Relaxed structures: amorphous Mo55B40Ti5

A learned potential made each cell by melting and quenching, and DFT then relaxed it at 0 K.

A cell of the glass, with its volume free (40 B, 55 Mo and 5 Ti atoms), relaxed in r2SCAN:
100
Lattice="10.6095 0 0 0 10.6095 0 0 0 10.6095" pbc="T T T"
B 4.76 0.266 0.097
B 6.478 0.912 0.066
Mo 4.896 2.678 0.098
Mo 3.715 5.044 0.12
Mo 7.112 9.299 0.164
Mo 0.889 1.03 0.36
Mo 5.854 6.923 0.517
Ti 9.686 7.524 0.735
B 3.281 1.291 0.76
Mo 1.15 5.633 0.762
B 5.814 4.708 1.081
Mo 8.101 5.49 1.118
Ti 8.544 0.758 1.163
Mo 2.907 9.774 1.233
Mo 10.065 3.365 1.413
B 1.463 7.909 1.506
Mo 7.118 3.021 1.648
Mo 3.546 7.206 1.729
B 5.034 9.026 1.667
B 7.616 7.702 1.755
Mo 2.289 3.031 1.898
B 8.563 9.145 1.967
Mo 0.12 9.588 1.972
Mo 5.256 0.832 2.238
B 10.014 5.612 2.23
B 10.441 1.279 2.449
B 2.951 0.911 2.464
B 2.718 5.206 2.478
Mo 4.646 4.027 2.846
B 8.957 2.158 2.937
B 0.627 4.503 2.951
Mo 6.334 6.004 3.032
B 5.19 7.89 3.142
B 1.952 8.691 3.132
Mo 6.778 9.452 3.193
Mo 1.043 6.69 3.352
Mo 8.655 4.406 3.716
Ti 8.82 7.461 3.724
B 5.423 2.225 3.885
Mo 3.908 9.505 3.895
Mo 9.078 10.573 3.883
Mo 1.272 0.131 4
B 0.244 8.712 4.145
Mo 0.117 2.513 4.34
Ti 3.889 6.412 4.262
Mo 3.388 1.679 4.387
Mo 7.449 2.256 4.504
Mo 2.314 4.141 4.467
B 6.524 4.433 4.742
B 7.359 5.964 5.048
B 10.532 7.349 5.247
Mo 5.886 0.436 5.347
Mo 10.481 5.115 5.277
Mo 6.104 7.959 5.277
B 7.847 9.351 5.479
Mo 2.092 8.2 5.552
Mo 4.847 3.368 5.782
B 0.177 1.054 6.098
Mo 10.039 9.385 6.141
B 4.18 7.429 6.338
Mo 2.256 0.048 6.381
Mo 2.71 5.486 6.42
Mo 8.48 1.14 6.598
Mo 8.539 6.992 6.617
Mo 2.013 2.628 6.737
Mo 7.796 4.142 6.666
B 4.075 1.478 6.809
Mo 5.605 5.649 6.829
Mo 4.474 9.627 7.072
B 9.787 5.082 7.262
Mo 0.472 6.906 7.402
Mo 10.087 2.89 7.591
B 1.191 8.956 7.636
B 5.299 7.647 7.735
Mo 7.088 9.433 7.705
Mo 6.008 1.775 7.998
Mo 4.021 3.976 8.342
Ti 3.002 7.085 8.294
Mo 0.497 0.378 8.352
B 2.611 9.57 8.446
B 7.992 2.86 8.517
Mo 1.356 4.625 8.636
Mo 9.49 8.532 8.768
Mo 7.185 6.995 8.919
Mo 3.333 0.943 9.032
B 1.356 2.367 9.028
B 5.026 6.193 9.033
Mo 8.562 0.698 9.125
B 5.647 10.541 9.188
Mo 9.32 5.336 9.282
Mo 6.529 4.431 9.541
B 0.394 6.686 9.593
Mo 4.433 8.753 9.736
B 10.217 2.899 9.788
B 7.203 2.309 10.035
Mo 1.296 8.662 9.99
B 2.69 2.812 10.169
B 10.055 9.968 10.331
B 8.483 3.439 10.436
B 1.13 3.42 10.574

A cell of the glass, with its volume free (40 B, 55 Mo and 5 Ti atoms), relaxed in r2SCAN:
100
Lattice="10.6053 0 0 0 10.6053 0 0 0 10.6053" pbc="T T T"
Ti 5.742 0.17 0.215
B 1.801 1.157 0.232
Mo 6.175 2.766 0.247
Mo 1.552 7.555 0.164
B 9.863 8.02 0.466
Mo 0.979 4.873 0.635
Mo 5.962 5.338 0.671
B 9.801 6.292 0.663
Mo 5.222 8.047 0.71
Mo 0.287 10.029 0.918
B 7.187 8.984 0.994
Ti 8.284 1.181 1.449
Mo 3.906 1.655 1.611
B 3.202 8.448 1.611
B 1.051 1.596 1.745
B 4.289 9.817 1.693
B 9.586 5.104 1.95
Mo 3.107 6.158 2.037
Mo 7.924 6.754 2.027
B 6.244 1.572 2.134
B 2.864 3.812 2.227
B 4.662 4.183 2.249
Mo 9.99 3.004 2.445
Mo 2.27 10.361 2.35
Mo 7.155 3.756 2.556
Mo 0.133 7.081 2.636
Mo 8.885 9.182 2.598
Mo 6.179 10.041 2.845
B 2.088 8.121 2.915
B 0.651 9.12 3.203
Mo 5.604 6.296 3.271
Ti 10.295 0.552 3.401
Mo 1.039 4.813 3.608
Mo 4.173 8.45 3.738
B 3.92 0.401 3.767
Mo 2.068 2.121 3.843
Mo 5.191 2.3 3.888
Mo 7.675 1.284 4.084
Mo 9.001 5.196 4.118
B 9.023 7.402 4.158
Mo 3.686 4.692 4.37
B 7.364 6.823 4.492
B 7.88 3.377 4.692
B 0.011 6.523 5.048
Mo 7.74 9.064 5.002
Mo 2.261 9.823 4.993
Mo 10.016 2.729 5.14
B 0.572 0.583 5.305
Mo 6.352 4.893 5.332
Mo 10.425 8.816 5.275
B 3.342 1.05 5.365
B 1.741 3.825 5.396
Mo 5.176 10.435 5.718
Mo 2.29 6.601 5.795
B 7.244 0.3 6.157
Mo 4.046 2.831 6.171
B 8.512 4.234 6.16
Mo 5.659 7.4 6.151
B 3.644 8.562 6.317
Mo 8.577 6.672 6.382
Mo 9.362 0.613 6.494
Mo 6.835 2.522 6.492
Mo 1.443 1.991 6.671
Mo 0.217 4.837 6.775
B 0.191 7.13 6.788
B 0.861 10.312 6.787
B 2.389 4.264 6.95
B 6.774 9.307 7.001
Mo 4.549 4.902 7.335
B 3.701 7.251 7.535
Mo 3.174 0.27 7.605
Mo 9.137 8.92 7.79
Mo 1.712 8.464 7.881
Ti 9.297 2.944 7.99
B 7.035 7.802 7.988
Mo 7.414 5.133 8.066
Mo 7.074 0.523 8.356
Mo 4.886 9.145 8.377
Ti 4.862 2.155 8.564
Mo 2.244 5.74 8.668
B 9.184 0.893 8.789
Mo 0.643 0.319 8.874
B 7.128 2.993 8.851
Mo 1.894 2.987 8.994
Mo 10.25 6.494 8.991
Mo 5.299 6.531 9.059
B 5.673 4.228 9.191
B 0.093 4.292 9.237
B 3.394 7.708 9.39
B 0.076 8.803 9.547
B 6.739 9.041 9.758
B 3.21 1.423 9.876
B 8.188 1.962 9.87
Mo 7.92 7.191 10.018
Mo 3.057 9.845 10.345
Mo 8.733 9.976 10.262
Mo 10.378 2.224 10.549
B 3.545 6.311 10.518
Mo 3.718 4.061 10.587
Mo 8.699 4.318 10.592

A cell of the glass, with its volume free (40 B, 55 Mo and 5 Ti atoms), relaxed in r2SCAN:
100
Lattice="10.6144 0 0 0 10.6144 0 0 0 10.6144" pbc="T T T"
B 6.459 8.555 0.074
B 9.667 9.238 0.13
B 0.691 9.803 0.285
Mo 3.829 4.585 0.523
Mo 9.005 5.593 0.619
B 5.255 2.947 0.658
Mo 7.084 1.853 0.838
Mo 6.636 4.663 0.904
Mo 9.726 3.09 1.022
Mo 2.911 9.209 0.994
B 2.8 6.743 1.051
Mo 5.108 7.322 1.23
Mo 8.084 8.211 1.507
Mo 5.819 10.179 1.546
Mo 1.371 5.1 1.627
Mo 8.93 0.253 1.788
Mo 1.363 0.992 1.794
B 10.23 6.78 1.989
B 1.398 7.299 1.994
B 2.578 3.046 2.139
Mo 0.103 9.024 2.282
B 3.759 0.307 2.404
Mo 5.007 2.317 2.636
B 10.005 5.051 2.666
B 4.323 9.106 2.851
B 9.776 1.962 2.986
Mo 8.116 3.583 3.081
B 7.261 9.781 3.06
Mo 5.696 5.217 3.218
Mo 3.213 7.1 3.2
Mo 8.198 6.25 3.347
Mo 0.719 3.392 3.635
Mo 6.066 7.947 3.645
Mo 3.353 4.367 3.807
Ti 2.344 9.63 3.754
Mo 0.544 6.702 4.033
Ti 7.828 1.007 4.146
Mo 2.762 1.633 4.18
Mo 8.863 8.858 4.156
Mo 10.589 0.462 4.304
Mo 5.154 0.141 4.414
B 9.709 4.854 4.391
B 4.59 6.473 4.578
B 0.393 8.841 4.68
Mo 6.178 3.004 4.911
Mo 9.493 2.799 5.402
B 7.781 7.23 5.353
B 1.729 8.016 5.436
Ti 4.052 8.557 5.675
B 3.562 0.139 5.89
B 0.989 1.827 5.88
Mo 6.918 9.208 5.945
B 4.616 4.351 5.968
Mo 8.13 5.074 5.985
Mo 2.922 6.086 5.956
B 6.611 0.958 6.057
Mo 5.838 6.376 6.238
Mo 2.48 3.589 6.307
Mo 0.281 5.324 6.308
Mo 1.429 10.088 6.278
B 2.581 1.347 6.49
Mo 9.811 7.915 6.548
Mo 8.96 0.141 6.675
Mo 4.613 2.103 6.894
B 0.44 3.227 6.992
B 6.086 4.133 6.986
B 7.749 7.19 7.226
Mo 7.673 2.526 7.371
B 9.91 2.068 7.547
B 4.065 7.299 7.53
B 9.125 6.022 7.671
Mo 1.787 7.656 7.732
B 8.033 8.995 7.854
Mo 6.039 0.18 8.053
Mo 4.393 5.152 8.206
Mo 1.43 1.736 8.325
B 0.021 6.465 8.335
Ti 3.384 10.003 8.443
Mo 9.794 4.072 8.631
Mo 5.957 7.885 8.605
Mo 0.016 9.7 8.633
Ti 7.245 5.233 8.706
Mo 1.818 4.933 8.801
B 3.347 3.174 9.02
Mo 5.701 2.993 9.21
B 7.347 1.514 9.317
Mo 8.818 7.521 9.3
B 1.865 8.979 9.644
Mo 9.558 1.395 9.663
Mo 3.476 7.251 9.69
B 7.987 3.185 9.774
Mo 7.723 10.037 9.859
B 5.449 5.91 10.016
B 1.812 0.232 10.084
B 5.051 9.505 10.08
B 0.288 4.746 10.392
B 6.998 6.775 10.499
Mo 0.612 7.366 10.478
Mo 3.968 1.245 10.57
Mo 1.598 2.813 10.607

A cell of the glass, with its volume free (40 B, 55 Mo and 5 Ti atoms), relaxed in r2SCAN:
100
Lattice="10.6374 0 0 0 10.6374 0 0 0 10.6374" pbc="T T T"
Mo 10.182 6.609 0.047
Mo 6.064 1.12 0.124
B 8.543 4.934 0.231
B 2.259 1.277 0.601
B 8.403 0.738 0.746
B 6.877 4.9 0.702
B 1.44 5.561 0.678
Mo 5.067 3.557 0.824
Mo 10.334 3.85 0.86
Mo 2.334 3.561 0.961
Mo 9.195 9.358 1.001
Mo 2.433 7.846 1.063
Mo 5.252 6.429 1.447
B 0.355 8.249 1.379
Mo 7.764 2.93 1.509
B 3.003 5.716 1.723
Mo 1.421 10.189 1.674
B 1.029 1.829 1.827
Mo 4.612 9.332 1.776
B 9.696 7.373 2.164
Mo 7.027 0.172 2.436
Mo 7.499 8.084 2.404
B 6.259 4.594 2.504
Mo 8.537 5.455 2.522
Mo 9.651 1.139 2.617
Mo 3.16 1.56 2.845
Mo 0.927 6.005 2.759
Mo 5.646 2.253 3.104
B 5.315 7.886 3.077
B 4.848 0.126 3.347
Mo 3.843 4.371 3.272
B 8.99 3.37 3.439
Mo 0.612 3.477 3.383
Mo 10.561 8.944 3.56
B 7.835 2.035 3.737
Mo 3.373 7.056 3.735
B 9.81 6.841 3.873
B 8.403 9.637 3.872
Mo 6.271 6.318 4.13
Ti 0.996 0.879 4.224
B 8.142 0.567 4.509
B 2.451 2.873 4.485
Mo 3.056 9.593 4.485
Mo 6.089 9.326 4.61
Mo 6.991 3.884 4.722
B 4.704 0.682 4.914
Mo 9.518 5.08 5.238
Mo 8.295 7.696 5.219
Mo 9.428 2.283 5.425
B 0.992 2.781 5.424
Mo 1.998 5.024 5.361
Mo 0.742 7.441 5.524
Ti 4.54 2.89 5.583
B 1.011 9.702 5.658
B 4.332 8.098 5.754
Mo 4.753 5.553 6
Mo 9.313 10.044 5.954
B 2.946 7.042 6.132
B 6.034 7.58 6.106
Mo 2.685 1.452 6.25
Ti 6.948 1.276 6.534
B 8.12 3.727 6.792
B 0.149 5.723 6.806
Mo 4.855 10.298 6.882
B 6.205 3.729 6.964
Mo 7.251 5.83 7.038
B 0.415 8.968 7.235
Mo 0.785 3.659 7.339
Mo 2.59 9.064 7.259
Mo 0.527 0.578 7.471
Mo 7.138 8.827 7.56
Mo 3.221 4.293 7.706
Mo 9.51 7.547 7.765
Mo 4.617 7.47 8.002
B 3.089 0.437 8.089
Mo 9.312 2.139 8.147
Mo 1.536 6.563 8.182
Mo 4.917 2.023 8.406
Mo 9.578 4.951 8.65
B 6.231 0.006 8.68
B 7.144 1.488 8.803
Mo 5.399 4.967 8.892
Mo 8.586 10.425 8.987
Mo 2.172 2.071 9.089
Mo 7.39 3.64 9.279
B 2.763 8.069 9.4
B 0.263 3.21 9.47
Ti 0.559 9.041 9.625
B 3.7 3.524 9.724
B 1.066 4.819 9.739
B 8.815 8.345 9.707
Mo 7.5 6.576 9.777
B 5.381 6.899 9.963
Ti 3.597 10.256 10.022
B 8.232 1.805 10.126
Mo 3.308 5.813 10.104
B 4.24 8.035 10.413
Mo 6.378 8.934 10.395
Mo 10.596 1.195 10.529
B 3.829 1.896 10.624

A cell of the glass, with its volume free (40 B, 55 Mo and 5 Ti atoms), relaxed in r2SCAN:
100
Lattice="10.611 0 0 0 10.611 0 0 0 10.611" pbc="T T T"
Mo 7.118 7.796 0.086
B 3.198 9.412 0.095
B 9.595 2.031 0.513
Mo 0.993 9.837 0.515
Mo 3.664 2.856 0.741
Mo 8.485 10.454 0.695
Mo 1.471 4.807 1.016
Mo 4.63 7.926 1.087
Mo 5.95 1.278 1.235
Mo 8.84 5.903 1.239
Ti 1.105 1.859 1.354
B 8.063 1.996 1.372
B 2.527 8.466 1.432
Mo 4.102 5.446 1.611
Mo 6.759 3.864 1.674
Mo 0.255 7.458 1.67
B 8.644 8.262 1.703
Mo 3.635 0.081 2.048
B 9.545 1.351 2.157
Mo 9.491 3.549 2.163
Mo 6.405 6.475 2.663
B 1.527 9.046 2.659
Mo 6.814 9.3 2.901
Mo 9.849 9.866 2.859
B 2.655 1.754 3.147
Mo 2.342 6.794 3.121
B 8.124 5.174 3.289
B 5.48 0.572 3.352
Ti 7.605 1.528 3.427
Mo 4.748 2.788 3.36
Mo 2.225 3.931 3.391
Mo 0.047 5.437 3.633
Mo 4.027 8.575 3.703
B 6.554 4.247 3.945
Mo 8.932 7.448 3.937
B 0.538 8.263 3.858
Mo 1.644 10.563 4.169
Mo 10.455 1.861 4.255
B 8.298 10.113 4.412
Mo 4.58 5.533 4.471
B 6.127 7.693 4.483
B 6.444 0.12 4.822
B 2.024 2.169 4.773
Mo 8.708 3.693 4.905
Mo 3.965 0.805 5.075
B 2.293 5.507 5.06
B 5.464 9.274 5.105
B 3.102 7.065 5.272
Mo 7.169 5.794 5.531
Mo 10.167 9.65 5.671
B 9.642 5.627 5.774
Mo 0.844 7.153 5.751
Ti 5.98 2.942 5.894
Mo 8.139 1.085 6.011
Mo 3.369 3.53 5.99
Mo 7.485 8.776 6.014
Ti 0.784 4.072 6.063
B 9.105 7.193 6.238
Mo 2.747 9.126 6.165
B 9.896 2.396 6.45
Mo 5.081 7.504 6.523
B 5.086 5.085 6.619
Mo 1.505 1.314 6.814
Mo 5.662 10.463 7.029
B 9.991 0.666 7.229
B 3.716 1.877 7.418
Mo 2.919 5.902 7.37
B 3.422 0.191 7.537
Mo 8.662 4.142 7.529
B 9.422 8.295 7.54
B 6.431 5.105 7.678
B 7.047 1.525 7.828
B 1.88 7.713 7.837
B 0.042 2.994 7.908
B 8.845 1.821 7.98
Mo 10.584 6.304 8.035
Mo 7.687 6.957 8.059
Mo 0.657 9.42 8.172
B 6.133 8.537 8.343
Mo 4.692 3.787 8.483
Ti 8.118 10.1 8.456
Mo 3.765 8.864 8.589
Mo 2.055 3.242 8.883
Mo 5.237 1.352 9.085
Mo 10.58 1.291 9.343
Mo 5.004 6.511 9.309
B 1.456 5.254 9.407
B 9.01 5.854 9.556
Mo 2.702 0.759 9.686
Mo 7.786 2.331 9.825
Mo 7.097 4.835 9.835
B 9.911 10.011 9.806
Mo 10.171 3.954 9.936
B 3.225 5.027 9.911
Mo 9.625 7.997 9.936
Mo 2.151 7.289 10.09
Mo 5.658 9.812 10.277
B 5.725 3.046 10.42
B 0.101 6.099 10.352
B 4.967 4.582 10.512

A cell of the glass, with its volume free (40 B, 55 Mo and 5 Ti atoms), relaxed in r2SCAN:
100
Lattice="10.6234 0 0 0 10.6234 0 0 0 10.6234" pbc="T T T"
B 0.59 6.797 0.139
Mo 7.486 6.759 0.077
Ti 4.526 8.066 0.072
Mo 0.912 2.818 0.174
B 10.014 1.066 0.274
B 8.414 8.85 0.496
B 3.414 10.112 0.58
Mo 7.586 0.685 0.93
Mo 7.19 3.75 0.885
B 5.378 10.102 0.905
B 3.114 4.712 1.007
Mo 1.839 8.323 1.077
Mo 4.959 1.668 1.324
B 3.869 6.31 1.292
B 5.67 6.582 1.406
B 8.958 5.239 1.512
Mo 0.8 5.048 1.71
Mo 9.722 7.347 1.683
Ti 1.753 0.684 1.942
Mo 9.707 10.045 1.9
Mo 6.761 8.598 2.099
Mo 5.09 4.47 2.183
B 0.702 2.721 2.549
Mo 2.849 3.239 2.609
Mo 9.137 3.248 2.643
B 2.925 5.575 2.553
B 6.972 2.135 2.651
Mo 3.776 9.467 2.666
Mo 7.342 5.949 2.893
B 3.748 1.171 2.977
B 8.234 0.814 3.062
Ti 5.88 0.243 3.279
B 9.803 5.569 3.253
Mo 4.671 7.058 3.329
B 6.97 3.708 3.422
Mo 0.763 9.158 3.668
Mo 1.357 6.76 3.788
B 1.654 1.965 3.938
Mo 10.352 1.047 4.116
Mo 5.109 2.592 4.276
B 5.877 4.814 4.3
Mo 9.085 7.574 4.289
B 6.744 7.69 4.258
Mo 0.726 4.051 4.457
Mo 3.475 5.057 4.706
Mo 7.864 9.741 4.684
Mo 3.16 0.393 4.872
B 2.867 2.824 4.911
Mo 8.439 4.746 4.918
Mo 7.729 1.821 5.009
B 9.677 2.96 5.172
B 10.409 5.958 5.246
Mo 5.342 9.067 5.247
Mo 2.755 8.296 5.55
B 5.42 0.825 5.593
B 1.089 10.136 5.589
B 5.156 4.231 5.753
Mo 5.976 6.294 6.012
Mo 1.204 1.88 6.234
B 2.446 3.8 6.299
B 9.098 6.479 6.298
B 9.527 1.957 6.497
Mo 0.109 8.111 6.472
Mo 9.527 10.382 6.51
Mo 1.646 5.875 6.593
B 4.408 10.578 6.772
Mo 6.636 3.27 6.901
B 7.867 5.519 6.933
Mo 3.996 2.149 7.132
B 3.551 6.916 7.104
Mo 9.815 4.184 7.198
Mo 6.646 0.063 7.265
Mo 7.643 7.876 7.544
Mo 2.219 10.322 7.506
Mo 4.111 4.834 7.566
B 8.31 1.544 7.709
Mo 4.644 8.662 7.874
B 9.048 6.231 8.22
B 0.163 9.628 8.333
Mo 10.578 1.467 8.434
Mo 1.509 3.722 8.351
B 0.339 5.985 8.389
Mo 1.87 7.89 8.602
B 5.302 3.508 8.734
B 2.281 1.585 8.822
B 4.063 6.734 8.773
Mo 7.192 4.927 8.853
B 5.896 7.062 8.951
Mo 4.347 0.363 9.294
Mo 6.485 1.819 9.317
Mo 8.818 10.457 9.28
Mo 9.834 8.013 9.502
B 3.014 9.334 9.676
Mo 8.874 2.696 9.841
Mo 6.664 9.253 9.782
Ti 2.272 5.687 9.863
Ti 3.622 2.967 10.143
Mo 9.834 5.12 10.094
Mo 4.988 5.316 10.218
Mo 1.156 10.43 10.177
